Relaxed surfaces of Hf5N4 (R-3m)

Miller indices refer to the conventional cell with roughly a = 3.2 Å, c = 39.3 Å. A slab's termination, or an adsorbate's site, needn't be the most stable one. Unless it was free, the lattice is the bulk crystal's, which may come from another functional.

A (1 0 -1 10) slab (20 Hf and 16 N atoms), relaxed in RPBE:
36
Lattice="3.2248 0 0 0 16.2067 0 0 0 21.9134" pbc="T T F"
N 0 13.163 7.346
N 0 0.171 7.488
N 0 3.347 7.494
N 0 6.601 7.462
Hf 1.612 11.596 7.572
Hf 1.612 14.696 7.616
Hf 1.612 1.754 7.651
Hf 1.612 4.993 7.656
Hf 1.612 8.173 7.653
N 1.612 1.716 9.748
N 1.612 4.985 9.757
Hf 0 6.641 9.842
N 1.612 8.223 9.812
Hf 0 9.914 9.809
Hf 0 13.06 9.788
N 1.612 14.731 9.755
Hf 0 0.065 9.899
Hf 0 3.366 9.9
Hf 1.612 4.984 12.013
Hf 1.612 8.286 12.015
N 0 0.127 12.102
Hf 1.612 1.71 12.072
Hf 1.612 11.498 12.126
Hf 1.612 14.644 12.104
N 0 3.365 12.156
N 0 6.635 12.165
N 0 9.826 12.158
Hf 0 0.177 14.261
Hf 0 3.357 14.257
Hf 0 6.597 14.263
Hf 0 9.861 14.298
Hf 0 12.961 14.341
N 1.612 5.003 14.42
N 1.612 8.179 14.426
N 1.612 1.75 14.452
N 1.612 11.394 14.568

A (1 0 -1 10) slab with H added as an adsorbate (1 H, 40 Hf and 32 N atoms), relaxed in RPBE with the first 36 atoms held:
73
Lattice="6.4497 0 0 0 16.2067 0 0 0 21.9134" pbc="T T F"
N 0 13.163 6.096
N 3.225 13.163 6.096
N 0 0.171 6.238
N 3.225 0.171 6.238
N 0 3.347 6.244
N 3.225 3.347 6.244
N 0 6.601 6.212
N 3.225 6.601 6.212
Hf 1.612 11.596 6.322
Hf 4.837 11.596 6.322
Hf 1.612 1.754 6.401
Hf 4.837 1.754 6.401
Hf 1.612 4.993 6.406
Hf 4.837 4.993 6.406
Hf 1.612 8.173 6.403
Hf 4.837 8.173 6.403
Hf 1.612 14.696 6.366
Hf 4.837 14.696 6.366
N 1.612 1.716 8.498
N 4.837 1.716 8.498
N 1.612 4.985 8.507
N 4.837 4.985 8.507
Hf 0 13.06 8.538
Hf 3.225 13.06 8.538
N 1.612 14.731 8.505
N 4.837 14.731 8.505
Hf 0 0.065 8.649
Hf 3.225 0.065 8.649
Hf 0 6.641 8.592
Hf 3.225 6.641 8.592
N 1.612 8.223 8.562
N 4.837 8.223 8.562
Hf 0 9.914 8.559
Hf 3.225 9.914 8.559
Hf 0 3.366 8.65
Hf 3.225 3.366 8.65
Hf 1.616 1.704 10.818
Hf 4.834 1.704 10.818
Hf 1.616 4.979 10.765
Hf 4.834 4.979 10.765
Hf 1.609 8.297 10.767
Hf 4.841 8.297 10.767
Hf 1.6 14.643 10.85
Hf 4.85 14.643 10.85
N 0 0.142 10.881
N 3.225 0.111 10.851
N 0 3.353 10.918
N 3.225 3.363 10.904
N 0 6.632 10.916
N 3.225 6.642 10.906
N 0 9.839 10.916
N 3.225 9.828 10.906
Hf 1.619 11.499 10.869
Hf 4.831 11.499 10.869
Hf 3.225 0.209 12.983
Hf 0 3.34 13.016
Hf 3.225 3.367 12.999
Hf 0 6.599 13.014
Hf 3.225 6.598 13.005
Hf 3.225 9.863 13.047
Hf 0 0.075 13.067
Hf 0 9.879 13.053
Hf 3.225 12.954 13.061
N 1.603 1.739 13.192
N 4.846 1.739 13.192
N 1.612 5.001 13.167
N 4.838 5.001 13.167
N 1.614 8.185 13.173
N 4.835 8.185 13.173
Hf 0 13.029 13.157
N 1.607 11.409 13.313
N 4.843 11.409 13.313
H 0 14.712 14.34

A (1 0 -1 10) slab with H added as an adsorbate (1 H, 40 Hf and 32 N atoms), relaxed in RPBE with the first 36 atoms held:
73
Lattice="6.4497 0 0 0 16.2067 0 0 0 21.9134" pbc="T T F"
N 0 13.163 6.096
N 3.225 13.163 6.096
N 0 0.171 6.238
N 3.225 0.171 6.238
N 0 3.347 6.244
N 3.225 3.347 6.244
N 0 6.601 6.212
N 3.225 6.601 6.212
Hf 1.612 11.596 6.322
Hf 4.837 11.596 6.322
Hf 1.612 1.754 6.401
Hf 4.837 1.754 6.401
Hf 1.612 4.993 6.406
Hf 4.837 4.993 6.406
Hf 1.612 8.173 6.403
Hf 4.837 8.173 6.403
Hf 1.612 14.696 6.366
Hf 4.837 14.696 6.366
N 1.612 1.716 8.498
N 4.837 1.716 8.498
N 1.612 4.985 8.507
N 4.837 4.985 8.507
Hf 0 13.06 8.538
Hf 3.225 13.06 8.538
N 1.612 14.731 8.505
N 4.837 14.731 8.505
Hf 0 0.065 8.649
Hf 3.225 0.065 8.649
Hf 0 6.641 8.592
Hf 3.225 6.641 8.592
N 1.612 8.223 8.562
N 4.837 8.223 8.562
Hf 0 9.914 8.559
Hf 3.225 9.914 8.559
Hf 0 3.366 8.65
Hf 3.225 3.366 8.65
Hf 1.612 1.718 10.815
Hf 4.837 1.719 10.815
Hf 1.588 5.006 10.771
Hf 4.862 5.006 10.771
Hf 1.593 8.254 10.779
Hf 4.857 8.254 10.779
N 0 0.133 10.851
N 3.225 0.134 10.852
N 0 3.373 10.916
N 3.225 3.385 10.914
N 0 6.624 10.906
N 3.225 6.624 10.928
N 0 9.812 10.915
N 3.225 9.801 10.91
Hf 1.614 11.486 10.862
Hf 4.836 11.486 10.862
Hf 1.613 14.642 10.851
Hf 4.837 14.642 10.851
Hf 0 0.177 13.006
Hf 3.225 0.175 13.007
Hf 3.225 3.347 13.001
Hf 0 3.352 13.014
Hf 3.225 6.595 13.03
Hf 3.225 9.854 13.034
N 1.621 4.994 13.129
N 4.829 4.994 13.129
N 1.624 8.182 13.14
N 4.826 8.182 13.14
Hf 0 9.856 13.051
Hf 0 12.957 13.074
Hf 3.225 12.955 13.077
N 1.612 1.741 13.194
N 4.838 1.741 13.194
Hf 0 6.595 13.291
N 1.611 11.389 13.303
N 4.839 11.389 13.303
H -0.001 6.572 15.202

A (1 0 -1 10) slab with OH added as an adsorbate (1 H, 40 Hf, 32 N and 1 O atoms), relaxed in RPBE with the first 36 atoms held:
74
Lattice="6.4497 0 0 0 16.2067 0 0 0 21.9134" pbc="T T F"
N 0 13.163 6.096
N 3.225 13.163 6.096
N 0 0.171 6.238
N 3.225 0.171 6.238
N 0 3.347 6.244
N 3.225 3.347 6.244
N 0 6.601 6.212
N 3.225 6.601 6.212
Hf 1.612 11.596 6.322
Hf 4.837 11.596 6.322
Hf 1.612 1.754 6.401
Hf 4.837 1.754 6.401
Hf 1.612 4.993 6.406
Hf 4.837 4.993 6.406
Hf 1.612 8.173 6.403
Hf 4.837 8.173 6.403
Hf 1.612 14.696 6.366
Hf 4.837 14.696 6.366
N 1.612 1.716 8.498
N 4.837 1.716 8.498
N 1.612 4.985 8.507
N 4.837 4.985 8.507
Hf 0 13.06 8.538
Hf 3.225 13.06 8.538
N 1.612 14.731 8.505
N 4.837 14.731 8.505
Hf 0 0.065 8.649
Hf 3.225 0.065 8.649
Hf 0 6.641 8.592
Hf 3.225 6.641 8.592
N 1.612 8.223 8.562
N 4.837 8.223 8.562
Hf 0 9.914 8.559
Hf 3.225 9.914 8.559
Hf 0 3.366 8.65
Hf 3.225 3.366 8.65
N 3.225 0.103 10.842
Hf 1.615 1.705 10.816
Hf 4.834 1.707 10.814
Hf 1.616 4.983 10.766
Hf 4.833 4.982 10.766
Hf 1.61 8.292 10.767
Hf 4.841 8.293 10.767
N 0 0.153 10.881
N 0 3.355 10.918
N 3.225 3.366 10.903
N 0 6.63 10.916
N 3.225 6.643 10.905
N 0.002 9.836 10.91
N 3.226 9.824 10.9
Hf 1.617 11.494 10.865
Hf 4.837 11.494 10.864
Hf 1.584 14.647 10.87
Hf 4.86 14.648 10.859
Hf 3.221 0.217 12.969
Hf 6.448 3.346 13.016
Hf 3.224 3.376 12.997
Hf 0 6.599 13.015
Hf 3.225 6.602 13.006
Hf 0.001 9.867 13.047
Hf 3.228 9.867 13.043
Hf 3.227 12.964 13.022
Hf 6.442 0.073 13.101
N 1.59 1.747 13.187
N 4.851 1.748 13.186
N 1.61 5.002 13.169
N 4.837 5.002 13.17
N 1.615 8.186 13.175
N 4.836 8.186 13.175
Hf 0.007 13.008 13.202
N 1.606 11.408 13.303
N 4.85 11.41 13.307
O 6.381 14.735 14.645
H 5.458 14.74 14.979

A (1 0 -1 10) slab with OH added as an adsorbate (1 H, 40 Hf, 32 N and 1 O atoms), relaxed in RPBE with the first 36 atoms held:
74
Lattice="6.4497 0 0 0 16.2067 0 0 0 21.9134" pbc="T T F"
N 0 13.163 6.096
N 3.225 13.163 6.096
N 0 0.171 6.238
N 3.225 0.171 6.238
N 0 3.347 6.244
N 3.225 3.347 6.244
N 0 6.601 6.212
N 3.225 6.601 6.212
Hf 1.612 11.596 6.322
Hf 4.837 11.596 6.322
Hf 1.612 1.754 6.401
Hf 4.837 1.754 6.401
Hf 1.612 4.993 6.406
Hf 4.837 4.993 6.406
Hf 1.612 8.173 6.403
Hf 4.837 8.173 6.403
Hf 1.612 14.696 6.366
Hf 4.837 14.696 6.366
N 1.612 1.716 8.498
N 4.837 1.716 8.498
N 1.612 4.985 8.507
N 4.837 4.985 8.507
Hf 0 13.06 8.538
Hf 3.225 13.06 8.538
N 1.612 14.731 8.505
N 4.837 14.731 8.505
Hf 0 0.065 8.649
Hf 3.225 0.065 8.649
Hf 0 6.641 8.592
Hf 3.225 6.641 8.592
N 1.612 8.223 8.562
N 4.837 8.223 8.562
Hf 0 9.914 8.559
Hf 3.225 9.914 8.559
Hf 0 3.366 8.65
Hf 3.225 3.366 8.65
Hf 1.614 1.717 10.814
Hf 4.835 1.717 10.814
Hf 1.586 5.006 10.765
Hf 4.864 5.005 10.765
Hf 1.593 8.256 10.778
Hf 4.86 8.254 10.779
N 0 0.133 10.851
N 3.225 0.133 10.852
N 0 3.372 10.914
N 3.224 3.387 10.917
N -0.001 6.623 10.944
N 3.226 6.623 10.919
N 0.001 9.814 10.913
N 3.226 9.802 10.912
Hf 1.617 11.489 10.861
Hf 4.835 11.489 10.861
Hf 1.612 14.642 10.85
Hf 4.837 14.642 10.85
Hf -0.001 0.176 13.007
Hf 3.224 0.176 13.009
Hf 0 3.347 13.008
Hf 3.224 3.347 13.001
Hf 3.222 6.596 13.01
Hf 0.003 9.862 13.044
Hf 3.227 9.856 13.033
N 1.625 4.993 13.121
N 4.823 4.991 13.12
N 1.631 8.187 13.13
N 4.824 8.184 13.145
Hf 0.001 12.961 13.075
Hf 3.226 12.957 13.078
N 1.611 1.74 13.195
N 4.838 1.74 13.196
N 1.613 11.391 13.305
N 4.84 11.392 13.306
Hf 0.002 6.594 13.375
O 0.056 6.558 15.363
H 5.971 6.816 16.12

A (1 0 -1 10) slab with H added as an adsorbate (1 H, 40 Hf and 32 N atoms), relaxed in r2SCAN with the first 36 atoms held:
73
Lattice="6.3809 0 0 0 16.0337 0 0 0 21.8489" pbc="T T F"
N 0 13.027 6.103
N 3.19 13.027 6.103
N 0 6.54 6.238
N 3.19 6.54 6.238
N 0 0.173 6.251
N 3.19 0.173 6.251
N 0 3.32 6.262
N 3.19 3.32 6.262
Hf 1.595 11.467 6.319
Hf 4.786 11.467 6.319
Hf 1.595 1.739 6.394
Hf 4.786 1.739 6.394
Hf 1.595 4.954 6.401
Hf 4.786 4.954 6.401
Hf 1.595 8.108 6.407
Hf 4.786 8.108 6.407
Hf 1.595 14.535 6.357
Hf 4.786 14.535 6.357
N 1.595 1.698 8.458
N 4.786 1.698 8.458
N 1.595 4.934 8.461
N 4.786 4.934 8.461
N 1.595 8.135 8.539
N 4.786 8.135 8.539
Hf 0 9.819 8.543
Hf 3.19 9.819 8.543
Hf 0 12.915 8.519
Hf 3.19 12.915 8.519
N 1.595 14.582 8.462
N 4.786 14.582 8.462
Hf 0 0.063 8.632
Hf 3.19 0.063 8.632
Hf 0 3.332 8.644
Hf 3.19 3.332 8.644
Hf 0 6.574 8.584
Hf 3.19 6.574 8.584
Hf 1.599 4.925 10.707
Hf 4.782 4.925 10.707
Hf 1.591 8.208 10.718
Hf 4.79 8.209 10.718
N 0 0.143 10.837
N 3.19 0.109 10.806
Hf 1.599 1.685 10.762
Hf 4.782 1.684 10.762
Hf 1.6 11.381 10.824
Hf 4.781 11.381 10.824
Hf 1.582 14.476 10.803
Hf 4.8 14.476 10.803
N 0 3.317 10.9
N 3.191 3.327 10.885
N 0 6.561 10.892
N 3.191 6.571 10.882
N 0 9.725 10.895
N 3.191 9.714 10.884
Hf 3.191 0.193 12.908
Hf 3.191 3.32 12.942
Hf 3.191 6.525 12.947
Hf 0 0.058 12.994
Hf 0 3.294 12.959
Hf 0 6.524 12.956
Hf 0 9.773 12.998
Hf 3.191 9.763 12.991
Hf 3.191 12.823 12.993
N 1.586 1.719 13.108
N 4.795 1.719 13.108
N 1.595 4.942 13.085
N 4.787 4.942 13.085
N 1.597 8.095 13.096
N 4.784 8.095 13.096
Hf 0 12.887 13.091
N 1.59 11.283 13.242
N 4.791 11.283 13.242
H 6.379 14.543 14.258
